Relaxed structures from a DFT study of these cases:
- the sublimation Al2(tBu)4(CH5N2)2(s) → Al2(tBu)4(CH5N2)2(g) (CH5N2 has SMILES C[N-]N); molecular crystal, 2 formula units per primitive cell, an ordered model of a disordered crystal
- the sublimation 1/2 Al2(tBu)4(CH5N2)2(s) → AlC9H23N2(g) (CH5N2 has SMILES C[N-]N); molecular crystal, 2 formula units per primitive cell, an ordered model of a disordered crystal
- solid Al2(tBu)4(CH5N2)2 (CH5N2 has SMILES C[N-]N); molecular crystal, 2 formula units per primitive cell, an ordered model of a disordered crystal
- gaseous Al2(tBu)4(CH5N2)2 (CH5N2 has SMILES C[N-]N); 2 formula units per primitive cell, an ordered model of a disordered crystal
- gaseous AlC9H23N2, the monomer of Al2(tBu)4(CH5N2)2 (CH5N2 has SMILES C[N-]N); 2 formula units per primitive cell, an ordered model of a disordered crystal

They can include metastable forms, forms that only their symmetry keeps from distorting, and reference structures, such as a clean host or a free molecule. Many lattices were held, and may come from another functional.

The crystal (AlC9H23N2), relaxed in rev-vdW-DF2 with the lattice free:
{"group": "P2_1/c", "cell": {"a": 8.593, "b": 11.946, "c": 12.166, "beta": 110.11}, "sites": [["Al", "4e", 0.1523, 0.5243, 0.1483], ["C", "4e", 0.0102, 0.0894, 0.8073], ["C", "4e", 0.0707, 0.6129, 0.3453], ["C", "4e", 0.1334, 0.5037, 0.3082], ["C", "4e", 0.2384, 0.1983, 0.6065], ["C", "4e", 0.3004, 0.0239, 0.9027], ["C", "4e", 0.3273, 0.6125, 0.0025], ["C", "4e", 0.3324, 0.7393, 0.1658], ["C", "4e", 0.3405, 0.6163, 0.1317], ["C", "4e", 0.4895, 0.0686, 0.2943], ["H", "4e", 0.0019, 0.0987, 0.8961], ["H", "4e", 0.0262, 0.1938, 0.4101], ["H", "4e", 0.0471, 0.1709, 0.781], ["H", "4e", 0.0558, 0.1355, 0.2125], ["H", "4e", 0.0642, 0.6039, 0.4346], ["H", "4e", 0.1167, 0.572, 0.7529], ["H", "4e", 0.1502, 0.0909, 0.4055], ["H", "4e", 0.1528, 0.6848, 0.3484], ["H", "4e", 0.1859, 0.2174, 0.078], ["H", "4e", 0.2059, 0.6424, 0.9434], ["H", "4e", 0.2163, 0.7194, 0.6119], ["H", "4e", 0.2842, 0.1977, 0.703], ["H", "4e", 0.2845, 0.0347, 0.9891], ["H", "4e", 0.3444, 0.7494, 0.2586], ["H", "4e", 0.3476, 0.5271, 0.975], ["H", "4e", 0.3477, 0.1879, 0.5779], ["H", "4e", 0.3567, 0.1019, 0.8848], ["H", "4e", 0.3889, 0.1143, 0.3139], ["H", "4e", 0.3916, 0.5437, 0.4133], ["H", "4e", 0.4242, 0.6663, 0.9876], ["H", "4e", 0.4342, 0.7115, 0.652], ["H", "4e", 0.4641, 0.0774, 0.1995], ["H", "4e", 0.4757, 0.5208, 0.812], ["N", "4e", 0.0553, 0.1117, 0.4367], ["N", "4e", 0.1146, 0.1108, 0.5634]]}

A free molecule (2 Al, 18 C, 46 H and 4 N atoms), relaxed in rev-vdW-DF2:
70
pbc="F F F"
H -3.229 -1.771 -0.206
H -3.668 -0.08 0.136
H -3.13 -1.14 1.471
H 3.229 1.771 0.206
H 3.668 0.08 -0.136
H 3.13 1.14 -1.471
H 1.007 0.885 2.475
H -0.418 -0.035 3.019
H 0.194 1.299 4.013
H -0.151 3.659 3.404
H -0.932 4.14 1.879
H 0.704 3.432 1.868
H -2.966 2.7 2.568
H -2.108 2.226 4.053
H -2.745 0.978 2.958
H -3.385 3.663 0.607
H -4.144 3.659 -1.002
H -4.226 2.209 0.024
H -2.027 4.467 -1.967
H -1.143 4.398 -0.426
H -0.517 3.551 -1.867
H -3.178 2.469 -2.911
H -3.222 0.911 -2.047
H -1.708 1.475 -2.775
H -1.007 -0.885 -2.475
H 0.418 0.035 -3.019
H -0.194 -1.299 -4.013
H 0.151 -3.659 -3.404
H 0.932 -4.14 -1.879
H -0.704 -3.432 -1.868
H 2.966 -2.7 -2.568
H 2.108 -2.226 -4.053
H 2.745 -0.978 -2.958
H 3.385 -3.663 -0.607
H 4.144 -3.659 1.002
H 4.226 -2.209 -0.024
H 2.027 -4.467 1.967
H 1.143 -4.398 0.426
H 0.517 -3.551 1.866
H 3.178 -2.469 2.911
H 3.222 -0.911 2.047
H 1.708 -1.475 2.775
H 0.641 1.608 -1.514
H 1.042 2.366 -0.114
H -0.641 -1.608 1.514
H -1.042 -2.366 0.114
N -1.608 -0.433 0.125
N 1.608 0.433 -0.125
C -2.96 -0.88 0.401
C 2.96 0.88 -0.401
C 0.024 0.978 2.963
C -0.294 3.369 2.342
C -2.255 1.968 2.983
C -3.567 3.04 -0.284
C -1.436 3.799 -1.305
C -2.606 1.807 -2.227
C -0.024 -0.978 -2.963
C 0.294 -3.369 -2.342
C 2.255 -1.968 -2.983
C 3.567 -3.04 0.284
C 1.436 -3.799 1.305
C 2.606 -1.807 2.227
C -0.908 1.964 2.238
C -2.259 2.551 -0.928
C 0.908 -1.964 -2.238
C 2.259 -2.551 0.928
N 0.673 1.472 -0.484
N -0.673 -1.472 0.484
Al -1.18 1.386 0.324
Al 1.18 -1.386 -0.324

A free molecule (2 Al, 18 C, 46 H and 4 N atoms), relaxed in rev-vdW-DF2:
70
pbc="F F F"
H -3.143 -1.771 -0.394
H -3.136 -0.657 -1.799
H -3.652 -0.066 -0.202
H 3.136 0.657 1.799
H 3.652 0.066 0.202
H 3.143 1.771 0.394
H 0.373 -2.377 1.394
H -1.378 -2.772 1.342
H -0.389 -3.268 2.73
H 0.483 -1.581 4.385
H 0.196 0.158 4.172
H 1.278 -0.727 3.048
H -2.339 -0.454 4.205
H -1.925 -2.181 4.306
H -2.995 -1.597 3.01
H -2.762 2.59 -0.198
H -2.933 3.865 1.039
H -1.321 3.363 0.496
H -4.305 2.507 2.548
H -4.333 1.203 1.347
H -3.852 0.853 3.022
H -2.236 3.467 3.423
H -0.63 2.907 2.923
H -1.647 1.879 3.967
H 0.389 3.268 -2.73
H -0.373 2.377 -1.394
H 1.378 2.772 -1.342
H -0.483 1.581 -4.385
H -0.196 -0.158 -4.172
H -1.278 0.727 -3.048
H 2.339 0.454 -4.205
H 1.925 2.181 -4.306
H 2.995 1.597 -3.01
H 2.762 -2.59 0.198
H 2.933 -3.865 -1.039
H 1.321 -3.363 -0.496
H 4.333 -1.203 -1.347
H 3.852 -0.853 -3.022
H 4.305 -2.507 -2.548
H 2.236 -3.467 -3.423
H 0.63 -2.907 -2.923
H 1.647 -1.879 -3.967
H 0.621 2.092 0.676
H 0.976 1.257 2.053
H -0.621 -2.092 -0.676
H -0.976 -1.257 -2.053
N -1.582 -0.287 -0.396
N 1.582 0.287 0.396
C -2.931 -0.724 -0.71
C 2.931 0.724 0.71
C -0.547 -2.448 1.997
C 0.335 -0.789 3.621
C -2.097 -1.342 3.599
C -2.329 2.983 0.738
C -3.771 1.594 2.211
C -1.667 2.568 3.106
C 0.547 2.448 -1.997
C -0.335 0.789 -3.621
C 2.097 1.342 -3.599
C 2.329 -2.983 -0.738
C 3.771 -1.594 -2.211
C 1.667 -2.568 -3.106
C -0.86 -1.123 2.712
C -2.313 1.932 1.859
C 0.86 1.123 -2.712
C 2.313 -1.932 -1.859
N 0.633 1.137 1.085
N -0.633 -1.137 -1.085
Al -1.196 0.33 1.344
Al 1.196 -0.33 -1.344

A free molecule (1 Al, 9 C, 23 H and 2 N atoms), relaxed in rev-vdW-DF2:
35
pbc="F F F"
H 2.722 2.112 -1.236
H 2.14 3.048 -0.013
H 0.248 3.774 -1.332
H -0.795 2.499 -2.02
H 0.838 2.777 -2.693
H 0.658 0.91 2.972
H 2.132 1.27 2.029
H 2.143 -0.027 3.255
H 0.984 -2.168 2.89
H 0.022 -2.5 1.434
H -0.558 -1.321 2.637
H 2.161 -1.969 0.046
H 3.008 -1.661 1.579
H 3.011 -0.417 0.301
H -0.751 -2.528 -0.632
H -2.097 -2.398 -1.786
H -0.489 -1.777 -2.227
H -3.553 -1.225 -0.135
H -2.288 -1.334 1.109
H -3.015 0.243 0.713
H -3.142 -0.243 -2.349
H -1.58 0.478 -2.799
H -2.634 1.29 -1.61
N 2.116 2.095 -0.404
N 0.776 1.789 -0.812
Al 0.072 0.299 -0.061
C 0.241 2.75 -1.758
C 1.531 0.461 2.468
C 0.34 -1.698 2.119
C 2.391 -1.185 0.788
C -1.204 -1.869 -1.391
C -2.664 -0.711 0.283
C -2.266 0.309 -1.953
C 1.117 -0.578 1.41
C -1.613 -0.494 -0.821

A free molecule (1 Al, 9 C, 23 H and 2 N atoms), relaxed in rev-vdW-DF2:
35
pbc="F F F"
H -0.235 -2.832 -1.201
H 0.957 -2.749 -0.023
H 2.995 -2.004 -1.141
H 2.797 -0.765 -2.413
H 2.203 -2.422 -2.696
H -2.719 -1.264 -1.278
H -1.657 -0.801 -2.638
H -3.183 0.075 -2.354
H -3.448 1.588 -0.343
H -2.104 1.856 0.791
H -2.947 0.289 0.765
H -2.006 2.275 -2.296
H -0.446 1.477 -2.61
H -0.628 2.569 -1.21
H 0.269 2.349 1.472
H 1.628 2.018 2.572
H 1.89 2.016 0.812
H 0.347 0.178 3.708
H -1.057 0.463 2.653
H -0.358 -1.169 2.783
H 2.631 -0.274 2.756
H 2.897 -0.364 0.996
H 1.989 -1.648 1.836
N 0.328 -2.195 -0.624
N 1.038 -1.188 -1.422
Al 0.053 -0.243 -0.195
C 2.307 -1.625 -1.931
C -2.32 -0.407 -1.85
C -2.567 1.106 0.128
C -1.135 1.791 -1.807
C 1.173 1.73 1.601
C -0.11 -0.094 2.733
C 2.158 -0.557 1.792
C -1.594 0.599 -0.945
C 0.854 0.224 1.579
